Relaxed structures: ZrSi on Si(001), with segregated Te

The contact is strained to fit the semiconductor's face, in one or more orientations, and the learned potential PET-MAD chose the terminations. DFT then relaxed each cell, with the semiconductor's middle held.

A periodic cell with two interfaces (Si137Te2Zr32), relaxed in r2SCAN:
171
Lattice="3.8464 3.8464 0 -11.5393 11.5393 0 5.2061 -1.5733 37.8676" pbc="T T T"
Si 0 1.923 0.68
Si -3.846 5.77 0.68
Si 0 5.77 0.68
Si -7.693 9.616 0.68
Si -3.846 9.616 0.68
Si -7.693 13.463 0.68
Si 1.923 1.923 2.04
Si -1.923 5.77 2.04
Si 1.923 5.77 2.04
Si -5.77 9.616 2.04
Si -1.923 9.616 2.04
Si -5.77 13.463 2.04
Si -1.923 3.846 3.4
Si 1.923 3.846 3.4
Si -5.77 7.693 3.4
Si -1.923 7.693 3.4
Si -9.616 11.539 3.4
Si -5.77 11.539 3.4
Si 0 3.846 4.76
Si 3.846 3.846 4.76
Si -3.846 7.693 4.76
Si 0 7.693 4.76
Si -7.693 11.539 4.76
Si -3.846 11.539 4.76
Si 0.021 1.924 6.11
Si -3.898 5.775 6.109
Si -0.001 5.772 6.102
Si -7.698 9.614 6.141
Si -3.874 9.614 6.14
Si -7.654 13.455 6.116
Si 1.967 1.894 7.45
Si -1.96 5.801 7.409
Si 1.931 5.772 7.444
Si -5.789 9.619 7.532
Si -1.961 9.607 7.515
Si -5.759 13.462 7.534
Si -1.941 3.895 8.736
Si 1.997 3.827 8.761
Si -5.817 7.679 8.893
Si -1.956 7.652 8.856
Si -5.783 11.539 8.922
Si -9.597 11.557 8.884
Si 0.02 3.86 9.991
Si 0.011 7.589 10.132
Si 3.86 3.88 10.23
Si -3.89 7.721 10.224
Si -3.869 11.529 10.309
Si -7.699 11.622 10.313
Si -0.374 2.063 11.396
Si 0.395 5.662 11.406
Si -7.665 9.67 11.63
Si 3.763 2.018 11.658
Si -3.775 9.554 11.665
Te -4.029 5.65 11.858
Si -5.796 13.753 12.944
Si 0.899 3.293 13.079
Si -5.619 9.469 13.078
Si -0.965 4.931 13.198
Zr -3.93 11.693 13.625
Zr 1.964 5.954 13.651
Zr -2.525 8.741 13.983
Zr 3.262 2.826 14.228
Si -5.108 7.382 14.346
Si 0.706 1.444 14.565
Si -0.637 6.79 14.656
Si -6.501 12.325 14.734
Zr -3.121 5.412 14.975
Zr -8.98 11.162 15.319
Zr 0.053 4.101 15.726
Zr -5.792 9.881 15.733
Si 1.371 6.712 16.159
Si -4.433 12.472 16.158
Si -3.802 8.048 16.332
Si 1.943 2.247 16.531
Zr -2.542 10.511 16.777
Zr 3.21 4.749 16.948
Zr -1.264 7.328 17.269
Zr 4.511 1.582 17.406
Si -3.816 5.962 17.648
Si 1.898 0.211 17.879
Si 0.572 5.404 18.088
Si -5.195 11.17 18.067
Zr -1.895 4.131 18.485
Zr -7.673 9.913 18.532
Zr -4.486 8.609 18.914
Zr 1.258 2.879 19.092
Si -3.109 11.202 19.365
Si 2.627 5.447 19.498
Si -2.537 6.767 19.627
Si 3.204 1.035 19.785
Zr -1.266 9.247 20.051
Zr 4.465 3.502 20.241
Zr -0.011 6.097 20.646
Zr -5.771 11.865 20.637
Si -2.574 4.719 21.036
Si -8.365 10.494 21.107
Si -3.933 9.908 21.283
Si 1.818 4.161 21.488
Zr -6.41 8.646 21.75
Zr -0.667 2.866 21.872
Zr -3.243 7.351 22.167
Zr 2.524 1.591 22.383
Si -1.876 9.944 22.605
Si 3.901 4.167 22.824
Si -1.286 5.508 22.992
Si -7.023 11.265 22.996
Zr -0.022 8.017 23.374
Zr 5.754 2.19 23.468
Zr -4.461 10.559 23.902
Zr 1.236 4.858 24.143
Si -3.253 13.077 24.393
Si 2.642 7.318 24.488
Si -2.651 8.586 24.491
Si 3.18 2.889 24.828
Zr -1.295 11.198 24.921
Zr 4.574 5.416 25.19
Zr 3.707 0.229 25.51
Zr -2.03 6.112 25.525
Si -0.721 8.793 25.936
Si 0.824 6.904 25.984
Si 5.242 2.47 26.109
Si -5.787 9.975 26.335
Si -3.254 9.97 26.477
Te 1.302 3.977 27.386
Si 5.239 4.277 27.581
Si -2.536 7.934 27.608
Si -2.361 11.901 27.648
Si 5.264 0.482 27.66
Si 1.296 8.387 27.744
Si 3.299 0.36 28.978
Si 3.369 4.157 29.008
Si -4.336 11.943 28.968
Si -0.657 4.189 29.073
Si -4.37 7.962 29.092
Si -0.637 8.119 29.055
Si -4.39 9.972 30.337
Si 3.286 2.259 30.376
Si 7.152 2.298 30.368
Si 3.262 6.09 30.374
Si -0.556 6.155 30.373
Si -0.586 9.953 30.483
Si 1.352 2.263 31.733
Si 5.218 2.274 31.734
Si -6.308 9.976 31.727
Si -2.471 6.115 31.759
Si 1.35 6.117 31.75
Si -2.517 9.973 31.774
Si 5.206 0.35 33.108
Si 1.36 4.196 33.108
Si 5.206 4.196 33.108
Si -2.487 8.043 33.108
Si 1.36 8.043 33.108
Si -2.487 11.889 33.108
Si 3.283 0.35 34.468
Si -0.564 4.196 34.468
Si 3.283 4.196 34.468
Si -4.41 8.043 34.468
Si -0.564 8.043 34.468
Si -4.41 11.889 34.468
Si 3.283 2.273 35.828
Si 7.129 2.273 35.828
Si -0.564 6.12 35.828
Si 3.283 6.12 35.828
Si -4.41 9.966 35.828
Si -0.564 9.966 35.828
Si 1.36 2.273 37.188
Si 5.206 2.273 37.188
Si -2.487 6.12 37.188
Si 1.36 6.12 37.188
Si -6.333 9.966 37.188
Si -2.487 9.966 37.188

A periodic cell with two interfaces (Si84Te2Zr24), relaxed in r2SCAN:
110
Lattice="3.8464 3.8464 0 -7.6929 7.6929 0 -0.0533 -0.2243 35.5462" pbc="T T T"
Si 0 1.923 0.68
Si -3.846 5.77 0.68
Si 0 5.77 0.68
Si -3.846 9.616 0.68
Si -1.923 1.923 2.04
Si 1.923 1.923 2.04
Si -5.77 5.77 2.04
Si -1.923 5.77 2.04
Si -1.923 3.846 3.4
Si 1.923 3.846 3.4
Si -5.77 7.693 3.4
Si -1.923 7.693 3.4
Si 0 0 4.76
Si -3.846 3.846 4.76
Si 0 3.846 4.76
Si -3.846 7.693 4.76
Si -0.029 1.917 6.089
Si -0.002 5.763 6.115
Si -3.823 9.607 6.109
Si -3.851 5.8 6.183
Si -5.785 9.507 7.372
Si -1.935 1.879 7.496
Si -1.873 5.758 7.559
Si -5.807 5.902 7.569
Si 1.924 3.689 8.681
Si -1.653 7.787 8.761
Si -1.73 3.759 8.887
Si -6.097 7.831 8.995
Si -3.614 4.735 9.91
Si 0.249 2.971 10.141
Si -4.417 8.527 10.393
Si 2.833 3.124 10.783
Te 0.11 5.651 10.812
Si -2.238 7.982 11.004
Zr 0.868 1.031 11.84
Zr -1.781 3.634 11.857
Zr -4.313 6.205 11.971
Zr 1.439 4.204 12.985
Zr -3.656 9.389 12.961
Zr -1.135 6.802 13.142
Si -0.563 2.227 13.84
Si -3.088 4.839 13.92
Si -5.694 7.394 13.908
Si 1.78 2.001 14.487
Si -0.775 4.541 14.525
Si -3.378 7.165 14.539
Zr 3.637 3.879 15.44
Zr 1.087 6.431 15.457
Zr -1.483 9.029 15.464
Zr 0.444 3.223 16.532
Zr -2.121 5.809 16.531
Zr -4.697 8.379 16.554
Si -1.425 1.376 17.47
Si -3.986 3.949 17.474
Si -6.557 6.505 17.469
Si 2.659 2.894 18.09
Si 0.087 5.45 18.085
Si -2.473 8.024 18.089
Zr 0.799 1.019 19.005
Zr -1.778 3.591 19.028
Zr -4.343 6.176 19.027
Zr 1.43 4.216 20.094
Zr -1.139 6.814 20.102
Zr -3.689 9.366 20.118
Si -0.52 2.233 21.019
Si -3.123 4.857 21.034
Si -5.678 7.397 21.072
Si 1.795 2.004 21.649
Si -0.811 4.558 21.635
Si -3.335 7.17 21.715
Zr -2.764 2.595 22.412
Zr 3.604 3.854 22.593
Zr -5.338 5.193 22.571
Zr 0.413 3.193 23.583
Zr -2.117 5.763 23.698
Zr -4.766 8.365 23.715
Si 2.186 5.261 24.548
Te -0.163 7.59 24.742
Si -2.887 10.119 24.768
Si 0.516 0.87 25.159
Si -4.149 6.417 25.408
Si -0.29 4.655 25.646
Si -5.494 9.258 26.554
Si -2.17 5.637 26.663
Si 1.598 5.453 26.788
Si -5.825 5.706 26.869
Si 1.908 3.492 27.98
Si -2.027 3.636 27.989
Si -1.966 7.516 28.053
Si -5.807 7.582 28.176
Si -0.049 3.592 29.364
Si 3.77 3.632 29.438
Si -0.052 7.476 29.432
Si -3.871 7.474 29.459
Si -0.053 1.699 30.786
Si -3.9 5.545 30.786
Si -0.053 5.545 30.786
Si -3.9 9.392 30.786
Si -1.976 5.545 32.146
Si 1.87 5.545 32.146
Si -5.823 9.392 32.146
Si -1.977 9.392 32.146
Si -1.976 3.622 33.506
Si 1.87 3.622 33.506
Si -5.823 7.469 33.506
Si -1.976 7.469 33.506
Si -0.053 3.622 34.866
Si -3.9 7.469 34.866
Si -0.053 7.469 34.866
Si -3.9 11.315 34.866
